Relaxed structures: R-3m Ge4As2Te7(0001) on P3221 SiO2(10-10)

7 cells of Ge4As2Te7(0001) on 4 of SiO2(10-10), with [5-4-10] along [0001]; the film is strained by +2.7% and −1.8% in the plane and +0.1% along its normal. The learned potential PET-MAD placed the film on the substrate, for up to three pairs of terminations. DFT then relaxed up to 6 Å on each side of the interface, with the rest of the substrate held and the rest of the film rigid, and the same atoms of each slab alone.

The interface (14 As, 28 Ge, 120 O, 60 Si and 49 Te atoms), relaxed in r2SCAN+rVV10:
271
Lattice="0 10.7655 0 -9.748 -5.3827 0 0 0 57.6" pbc="T T F"
O -5.275 -0.878 7.011
O -5.275 4.505 7.011
O -0.401 4.505 7.011
O -0.401 9.888 7.011
Si -4.905 -1.629 8.262
Si -4.905 3.753 8.262
Si -0.031 3.753 8.262
Si -0.031 9.136 8.262
O -5.613 -2.964 8.804
O -5.613 2.419 8.804
O -0.739 2.419 8.804
O -0.739 7.802 8.804
O -8.673 -1.187 9.358
O -3.799 -1.187 9.358
O -8.673 4.196 9.358
O -3.799 4.196 9.358
O -7.62 -4.205 9.948
O -7.62 1.178 9.948
O -2.746 1.178 9.948
O -2.746 6.56 9.948
Si -6.153 1.794 10.194
Si -1.279 1.794 10.194
Si -6.153 7.177 10.194
Si -1.279 7.177 10.194
Si -8.588 -0.003 10.47
Si -3.714 -0.002 10.47
Si -8.588 5.38 10.47
Si -3.714 5.38 10.47
O -5.193 0.599 10.7
O -0.319 0.599 10.7
O -5.193 5.982 10.7
O -0.319 5.982 10.7
O -6.186 -2.411 11.296
O -6.186 2.972 11.296
O -1.312 2.972 11.296
O -1.312 8.355 11.296
O -8.052 -0.623 11.853
O -3.178 -0.623 11.853
O -8.052 4.76 11.853
O -3.178 4.76 11.853
Si -7.129 -1.804 12.456
Si -7.129 3.579 12.456
Si -2.255 3.579 12.456
Si -2.255 8.961 12.456
O -8.072 -2.987 13.021
O -8.072 2.396 13.021
O -3.198 2.396 13.021
O -3.198 7.778 13.021
O -6.204 -1.19 13.621
O -6.204 4.193 13.621
O -1.33 4.193 13.621
O -1.33 9.575 13.621
O -5.219 1.19 14.19
O -0.345 1.19 14.19
O -5.219 6.573 14.19
O -0.345 6.573 14.19
Si -8.616 -3.588 14.415
Si -8.616 1.794 14.415
Si -3.742 1.794 14.415
Si -3.742 7.177 14.415
Si -6.179 0 14.716
Si -1.305 0 14.716
Si -6.179 5.383 14.716
Si -1.305 5.383 14.716
O -7.656 0.604 14.941
O -2.782 0.604 14.941
O -7.656 5.987 14.941
O -2.782 5.987 14.941
O -8.641 -2.398 15.51
O -8.641 2.984 15.51
O -3.767 2.984 15.51
O -3.767 8.367 15.51
O -5.636 -0.604 16.108
O -5.636 4.779 16.108
O -0.762 4.779 16.108
O -0.762 10.161 16.108
Si -9.575 -1.794 16.676
Si -4.701 -1.794 16.676
Si -9.575 3.589 16.676
Si -4.701 3.589 16.676
O -5.636 -2.984 17.244
O -5.636 2.398 17.244
O -0.762 2.398 17.244
O -0.762 7.781 17.244
O -8.641 -1.19 17.842
O -3.767 -1.19 17.842
O -8.641 4.193 17.842
O -3.767 4.193 17.842
O -7.656 -4.193 18.41
O -7.656 1.19 18.41
O -2.782 1.19 18.41
O -2.782 6.573 18.41
Si -6.179 1.794 18.636
Si -1.305 1.794 18.636
Si -6.179 7.177 18.636
Si -1.305 7.177 18.636
Si -8.616 0 18.937
Si -3.742 0 18.937
Si -8.616 5.383 18.937
Si -3.742 5.383 18.937
O -5.219 0.604 19.162
O -0.345 0.604 19.162
O -5.219 5.987 19.162
O -0.345 5.987 19.162
O -6.204 -2.398 19.731
O -6.204 2.984 19.731
O -1.33 2.984 19.731
O -1.33 8.367 19.731
O -8.073 -0.604 20.329
O -3.199 -0.604 20.329
O -8.073 4.779 20.329
O -3.199 4.779 20.329
Si -7.138 -1.794 20.897
Si -7.138 3.588 20.897
Si -2.264 3.588 20.897
Si -2.264 8.971 20.897
O -8.073 -2.984 21.465
O -8.073 2.398 21.465
O -3.199 2.398 21.465
O -3.199 7.781 21.465
O -6.204 -1.19 22.063
O -6.204 4.193 22.063
O -1.33 4.193 22.063
O -1.33 9.575 22.063
O -5.219 1.19 22.631
O -0.345 1.19 22.631
O -5.219 6.573 22.631
O -0.345 6.573 22.631
Si -8.616 -3.588 22.857
Si -8.616 1.794 22.857
Si -3.742 1.794 22.857
Si -3.742 7.177 22.857
Si -1.307 0.005 23.149
Si -6.184 0.005 23.154
Si -6.17 5.382 23.163
Si -1.301 5.386 23.158
O -7.664 0.598 23.375
O -2.787 0.594 23.362
O -7.652 5.986 23.38
O -2.779 5.988 23.379
O -8.596 3.026 23.891
O -8.681 -2.436 24.006
O -3.772 2.96 23.991
O -3.841 8.334 23.972
O -5.657 -0.607 24.55
O -0.739 10.176 24.535
O -5.586 4.804 24.552
O -0.734 4.808 24.553
Si -9.686 -1.852 25.132
Si -4.882 -1.919 25.091
Si -9.545 3.592 25.054
Si -4.706 3.59 25.156
O -1.003 2.391 25.541
O -5.923 -3.06 25.567
O -0.694 7.762 25.594
O -5.708 2.445 25.684
O -8.551 4.169 26.199
O -3.986 -1.48 26.365
O -3.783 4.149 26.387
O -8.885 -1.394 26.476
O -2.875 0.835 26.462
O -7.634 0.903 26.535
O -2.66 6.534 26.667
Si -1.549 1.665 26.878
Si -6.336 1.763 27.009
Si -1.276 7.315 27.044
Si -6.221 7.292 27.134
Si -3.896 -0.134 27.219
O -7.637 6.445 27.19
Si -8.659 -0.041 27.333
O -0.446 0.541 27.317
Si -8.727 5.3 27.324
Si -3.673 5.475 27.318
O -5.264 0.627 27.525
O -5.132 6.102 27.482
O -0.273 6.13 27.616
O -6.19 -2.257 28.131
O -1.886 2.596 28.126
O -1.4 8.513 28.073
O -6.68 2.745 28.213
Te -8.957 3.71 29.421
Te -3.299 -1.085 29.554
Te -7.665 -0.653 29.718
Te -2.618 5.577 29.749
Te -4.898 2.78 29.799
Te -0.624 2.22 29.88
Te -6.44 6.496 30.247
As -1.062 -0.231 30.853
As -5.05 0.415 31.118
As -6.924 4.103 31.281
As -2.824 3.456 31.396
As -9.23 0.723 31.494
As -8.375 -3.075 31.781
As -4.397 7.091 31.802
Te -3.211 1.071 33.29
Te -7.35 1.728 33.252
Te -0.292 4.199 33.304
Te -5.88 -2.011 33.427
Te -4.553 4.87 33.359
Te -8.709 5.616 33.404
Te -1.716 7.979 33.434
Ge -3.791 -1.318 35.03
Ge -7.968 -0.549 35.03
Ge -1.005 1.758 35.03
Ge -5.183 2.527 35.03
Ge -9.361 3.296 35.03
Ge -2.398 5.603 35.03
Ge -6.576 6.372 35.03
Te -8.206 -2.844 36.829
Te -1.243 -0.537 36.829
Te -5.421 0.232 36.829
Te -9.599 1.001 36.829
Te -2.636 3.308 36.829
Te -6.814 4.077 36.829
Te -4.028 7.152 36.829
Ge -6.104 -2.091 38.563
Ge -3.319 0.985 38.563
Ge -7.496 1.754 38.563
Ge -0.533 4.061 38.563
Ge -4.711 4.83 38.563
Ge -8.889 5.599 38.563
Ge -1.926 7.905 38.563
Te -3.588 -1.294 40.314
Te -7.766 -0.525 40.314
Te -0.803 1.781 40.314
Te -4.981 2.55 40.314
Te -9.158 3.319 40.314
Te -2.195 5.626 40.314
Te -6.373 6.395 40.314
Ge -8.434 -2.845 42.085
Ge -1.471 -0.538 42.085
Ge -5.649 0.231 42.085
Ge -2.864 3.307 42.085
Ge -7.042 4.076 42.085
Ge -0.079 6.383 42.085
Ge -4.256 7.152 42.085
Te -5.916 -2.064 43.78
Te -3.131 1.012 43.78
Te -7.308 1.781 43.78
Te -0.345 4.088 43.78
Te -4.523 4.857 43.78
Te -8.701 5.626 43.78
Te -1.738 7.932 43.78
Ge -3.821 -1.335 45.572
Ge -7.999 -0.566 45.572
Ge -1.036 1.741 45.572
Ge -5.214 2.51 45.572
Ge -9.392 3.279 45.572
Ge -2.429 5.586 45.572
Ge -6.607 6.355 45.572
Te -8.303 -2.888 47.22
Te -1.34 -0.581 47.22
Te -5.518 0.188 47.22
Te -9.695 0.957 47.22
Te -2.732 3.264 47.22
Te -6.91 4.033 47.22
Te -4.125 7.109 47.22
As -6.26 -2.192 49.091
As -3.475 0.884 49.091
As -7.653 1.653 49.091
As -0.69 3.96 49.091
As -4.868 4.729 49.091
As -9.045 5.498 49.091
As -2.083 7.804 49.091
Te -3.705 -1.399 50.63
Te -7.883 -0.629 50.63
Te -0.92 1.677 50.63
Te -5.098 2.446 50.63
Te -9.275 3.215 50.63
Te -2.312 5.522 50.63
Te -6.49 6.291 50.63

The strained slab of R-3m Ge4As2Te7(0001) alone (14 As, 28 Ge and 49 Te atoms), relaxed in r2SCAN+rVV10:
91
Lattice="0 10.7655 0 -9.748 -5.3827 0 0 0 34.56" pbc="T T F"
Te -3.489 -1.182 6.94
Te -7.666 -0.412 6.944
Te -0.703 1.895 6.944
Te -4.881 2.664 6.944
Te -9.059 3.433 6.942
Te -2.097 5.74 6.94
Te -6.273 6.509 6.942
As -8.379 -2.729 8.455
As -1.417 -0.424 8.454
As -5.594 0.346 8.455
As -2.808 3.423 8.454
As -6.986 4.193 8.454
As -0.026 6.499 8.453
As -4.201 7.267 8.454
Te -5.838 -2.013 10.325
Te -3.052 1.063 10.325
Te -7.23 1.832 10.324
Te -0.267 4.139 10.324
Te -4.445 4.907 10.325
Te -8.623 5.676 10.325
Te -1.659 7.984 10.325
Ge -3.736 -1.297 12.001
Ge -7.914 -0.528 12.001
Ge -0.951 1.779 12.001
Ge -5.129 2.548 12.001
Ge -9.306 3.317 12.001
Ge -2.344 5.624 12.001
Ge -6.521 6.393 12.001
Te -8.152 -2.823 13.799
Te -1.189 -0.516 13.799
Te -5.367 0.253 13.799
Te -9.544 1.022 13.799
Te -2.581 3.329 13.799
Te -6.759 4.098 13.799
Te -3.974 7.174 13.799
Ge -6.049 -2.07 15.534
Ge -3.264 1.006 15.534
Ge -7.442 1.775 15.534
Ge -0.479 4.082 15.534
Ge -4.657 4.851 15.534
Ge -8.834 5.62 15.534
Ge -1.872 7.927 15.534
Te -3.533 -1.273 17.284
Te -7.711 -0.504 17.284
Te -0.748 1.803 17.284
Te -4.926 2.571 17.284
Te -9.104 3.341 17.284
Te -2.141 5.647 17.284
Te -6.319 6.416 17.284
Ge -8.38 -2.823 19.055
Ge -1.417 -0.516 19.055
Ge -5.595 0.253 19.055
Ge -2.809 3.329 19.055
Ge -6.987 4.097 19.055
Ge -0.024 6.404 19.055
Ge -4.202 7.173 19.055
Te -5.861 -2.043 20.75
Te -3.076 1.033 20.75
Te -7.254 1.802 20.75
Te -0.291 4.109 20.75
Te -4.469 4.878 20.75
Te -8.646 5.647 20.75
Te -1.684 7.954 20.75
Ge -3.767 -1.314 22.542
Ge -7.945 -0.545 22.542
Ge -0.982 1.762 22.542
Ge -5.16 2.531 22.542
Ge -9.337 3.3 22.542
Ge -2.374 5.607 22.542
Ge -6.552 6.376 22.542
Te -8.248 -2.866 24.191
Te -1.285 -0.56 24.191
Te -5.463 0.209 24.191
Te -9.641 0.978 24.191
Te -2.678 3.285 24.191
Te -6.856 4.054 24.191
Te -4.071 7.13 24.191
As -6.206 -2.171 26.061
As -3.421 0.905 26.061
As -7.598 1.674 26.061
As -0.635 3.981 26.061
As -4.813 4.75 26.061
As -8.991 5.519 26.061
As -2.028 7.826 26.061
Te -3.65 -1.377 27.6
Te -7.828 -0.608 27.6
Te -0.865 1.699 27.6
Te -5.043 2.468 27.6
Te -9.221 3.236 27.6
Te -2.258 5.543 27.6
Te -6.435 6.312 27.6

The interface (14 As, 28 Ge, 120 O, 60 Si and 49 Te atoms), relaxed in r2SCAN+rVV10:
271
Lattice="0 10.7655 0 -9.748 -5.3827 0 0 0 56" pbc="T T F"
O -8.764 -1.437 6.607
O -3.89 -1.437 6.607
O -8.764 3.945 6.607
O -3.89 3.945 6.607
O -6.995 0.761 6.845
O -2.122 0.761 6.845
O -6.995 6.143 6.845
O -2.122 6.143 6.845
Si -8.28 -0.218 7.396
Si -3.406 -0.218 7.396
Si -8.28 5.165 7.396
Si -3.406 5.165 7.396
Si -5.91 1.584 7.614
Si -1.036 1.584 7.614
Si -5.91 6.967 7.614
Si -1.036 6.967 7.614
O -9.342 -4.351 7.702
O -9.342 1.032 7.702
O -4.468 1.032 7.702
O -4.468 6.415 7.702
O -6.19 -2.581 8.558
O -6.19 2.802 8.558
O -1.316 2.802 8.558
O -1.316 8.185 8.558
O -7.778 -0.52 8.96
O -2.904 -0.52 8.96
O -7.778 4.863 8.96
O -2.904 4.863 8.96
Si -7.112 -1.796 9.655
Si -7.112 3.586 9.655
Si -2.238 3.586 9.655
Si -2.238 8.969 9.655
O -8.122 -2.913 10.23
O -8.122 2.47 10.23
O -3.248 2.47 10.23
O -3.248 7.852 10.23
O -6.176 -1.223 10.842
O -6.176 4.16 10.842
O -1.302 4.16 10.842
O -1.302 9.543 10.842
O -5.216 1.18 11.365
O -0.342 1.18 11.365
O -5.216 6.563 11.365
O -0.342 6.563 11.365
Si -8.619 -3.581 11.61
Si -8.619 1.802 11.61
Si -3.745 1.802 11.61
Si -3.745 7.185 11.61
Si -6.179 0 11.911
Si -1.305 0 11.911
Si -6.179 5.383 11.911
Si -1.305 5.383 11.911
O -7.656 0.604 12.136
O -2.782 0.604 12.136
O -7.656 5.987 12.136
O -2.782 5.987 12.136
O -8.641 -2.398 12.705
O -8.641 2.984 12.705
O -3.767 2.984 12.705
O -3.767 8.367 12.705
O -5.636 -0.604 13.303
O -5.636 4.779 13.303
O -0.762 4.779 13.303
O -0.762 10.161 13.303
Si -9.575 -1.794 13.871
Si -4.701 -1.794 13.871
Si -9.575 3.589 13.871
Si -4.701 3.589 13.871
O -5.636 -2.984 14.439
O -5.636 2.398 14.439
O -0.762 2.398 14.439
O -0.762 7.781 14.439
O -8.641 -1.19 15.037
O -3.767 -1.19 15.037
O -8.641 4.193 15.037
O -3.767 4.193 15.037
O -7.656 -4.193 15.606
O -7.656 1.19 15.606
O -2.782 1.19 15.606
O -2.782 6.573 15.606
Si -6.179 1.794 15.832
Si -1.305 1.794 15.832
Si -6.179 7.177 15.832
Si -1.305 7.177 15.832
Si -8.616 0 16.132
Si -3.742 0 16.132
Si -8.616 5.383 16.132
Si -3.742 5.383 16.132
O -5.219 0.604 16.358
O -0.345 0.604 16.358
O -5.219 5.987 16.358
O -0.345 5.987 16.358
O -6.204 -2.398 16.926
O -6.204 2.984 16.926
O -1.33 2.984 16.926
O -1.33 8.367 16.926
O -8.073 -0.604 17.524
O -3.199 -0.604 17.524
O -8.073 4.779 17.524
O -3.199 4.779 17.524
Si -7.138 -1.794 18.092
Si -7.138 3.588 18.092
Si -2.264 3.588 18.092
Si -2.264 8.971 18.092
O -8.073 -2.984 18.66
O -8.073 2.398 18.66
O -3.199 2.398 18.66
O -3.199 7.781 18.66
O -6.204 -1.19 19.258
O -6.204 4.193 19.258
O -1.33 4.193 19.258
O -1.33 9.575 19.258
O -5.219 1.19 19.827
O -0.345 1.19 19.827
O -5.219 6.573 19.827
O -0.345 6.573 19.827
Si -8.616 -3.588 20.053
Si -8.616 1.794 20.053
Si -3.742 1.794 20.053
Si -3.742 7.177 20.053
Si -6.179 0 20.353
Si -1.305 0 20.353
Si -6.179 5.383 20.353
Si -1.305 5.383 20.353
O -7.656 0.604 20.579
O -2.782 0.604 20.579
O -7.656 5.987 20.579
O -2.782 5.987 20.579
O -8.641 -2.398 21.147
O -8.641 2.984 21.147
O -3.767 2.984 21.147
O -3.767 8.367 21.147
O -5.607 -0.59 21.74
O -5.647 4.768 21.744
O -0.764 4.763 21.742
O -0.745 10.201 21.749
Si -9.569 -1.801 22.321
Si -4.679 -1.772 22.34
Si -9.593 3.591 22.286
Si -4.691 3.593 22.318
O -0.82 7.739 22.66
O -5.558 2.364 22.892
O -0.745 2.431 22.974
O -5.674 -2.829 23.058
O -8.585 -1.205 23.448
O -3.685 -1.196 23.471
O -8.713 4.149 23.519
O -3.811 4.228 23.504
O -7.614 1.199 23.864
O -2.832 6.594 23.916
O -7.675 -4.213 23.974
O -2.756 1.167 24.038
Si -1.335 7.155 24.063
Si -6.134 1.724 24.249
Si -1.305 1.797 24.348
Si -8.612 0.076 24.433
Si -6.265 7.228 24.382
Si -3.672 -0.033 24.596
Si -8.611 5.377 24.575
Si -3.781 5.457 24.562
O -0.376 5.971 24.579
O -5.184 0.522 24.795
O -5.243 6.07 24.845
O -0.317 0.627 24.875
O -1.256 8.412 25.077
O -6.26 2.879 25.374
O -1.505 2.941 25.476
O -6.517 -2.518 25.648
O -8.056 -0.394 25.863
O -7.933 4.821 25.942
O -3.22 4.855 25.947
O -3.022 -0.657 25.959
Si -2.208 8.734 26.336
Si -7.381 3.366 26.437
Si -7.708 -1.813 26.515
Si -2.682 3.429 26.479
O -3.209 7.545 26.667
O -8.496 2.35 26.854
O -8.894 -2.673 27.04
O -3.724 2.412 27.029
Te -0.532 8.413 28.303
Te -4.393 7.361 28.459
Te -5.852 3.6 28.582
Te -1.406 4.277 28.637
Te -8.477 -4.342 28.776
Te -6.876 -0.608 28.789
Te -3.049 0.455 28.823
As -3.518 5.184 30.021
As -2.565 8.888 29.983
As -6.527 -2.863 30.252
As -0.893 1.761 30.283
As -7.814 4.317 30.251
As -8.984 0.196 30.419
As -4.912 1.115 30.576
Te -9.002 -1.987 32.128
Te -6.276 5.597 32.142
Te -2.079 6.431 32.068
Te -0.697 10.301 32.133
Te -4.858 -1.23 32.183
Te -7.643 1.754 32.212
Te -3.429 2.642 32.185
Ge -8.351 -4.387 33.824
Ge -6.958 -0.542 33.824
Ge -2.781 0.227 33.824
Ge -9.743 2.534 33.824
Ge -5.566 3.303 33.824
Ge -1.388 4.072 33.824
Ge -4.173 7.148 33.824
Te -6.721 -2.837 35.622
Te -9.506 0.239 35.622
Te -5.328 1.008 35.622
Te -1.15 1.777 35.622
Te -8.113 4.084 35.622
Te -3.935 4.853 35.622
Te -2.543 8.698 35.622
Ge -8.823 -2.084 37.357
Ge -4.645 -1.315 37.357
Ge -7.43 1.761 37.357
Ge -3.252 2.53 37.357
Ge -6.038 5.606 37.357
Ge -1.86 6.375 37.357
Ge -0.467 10.22 37.357
Te -8.553 -4.363 39.108
Te -7.161 -0.518 39.108
Te -2.983 0.251 39.108
Te -5.768 3.327 39.108
Te -1.591 4.096 39.108
Te -4.376 7.171 39.108
Te -0.198 7.941 39.108
Ge -6.492 -2.837 40.879
Ge -9.277 0.239 40.879
Ge -5.1 1.008 40.879
Ge -0.922 1.777 40.879
Ge -7.885 4.084 40.879
Ge -3.707 4.853 40.879
Ge -2.315 8.697 40.879
Te -9.011 -2.057 42.573
Te -4.833 -1.288 42.573
Te -7.618 1.788 42.573
Te -3.44 2.557 42.573
Te -6.226 5.633 42.573
Te -2.048 6.402 42.573
Te -0.655 10.247 42.573
Ge -8.32 -4.404 44.366
Ge -6.927 -0.559 44.366
Ge -2.75 0.21 44.366
Ge -9.713 2.517 44.366
Ge -5.535 3.286 44.366
Ge -1.357 4.055 44.366
Ge -4.142 7.131 44.366
Te -6.624 -2.88 46.014
Te -9.409 0.196 46.014
Te -5.231 0.964 46.014
Te -1.054 1.734 46.014
Te -8.016 4.04 46.014
Te -3.839 4.809 46.014
Te -2.446 8.654 46.014
As -8.666 -2.185 47.885
As -4.489 -1.416 47.885
As -7.274 1.66 47.885
As -3.096 2.429 47.885
As -5.881 5.505 47.885
As -1.703 6.274 47.885
As -0.311 10.119 47.885
Te -8.437 -4.467 49.423
Te -7.044 -0.622 49.423
Te -2.866 0.147 49.423
Te -5.651 3.223 49.423
Te -1.474 3.992 49.423
Te -4.259 7.067 49.423
Te -0.081 7.837 49.423
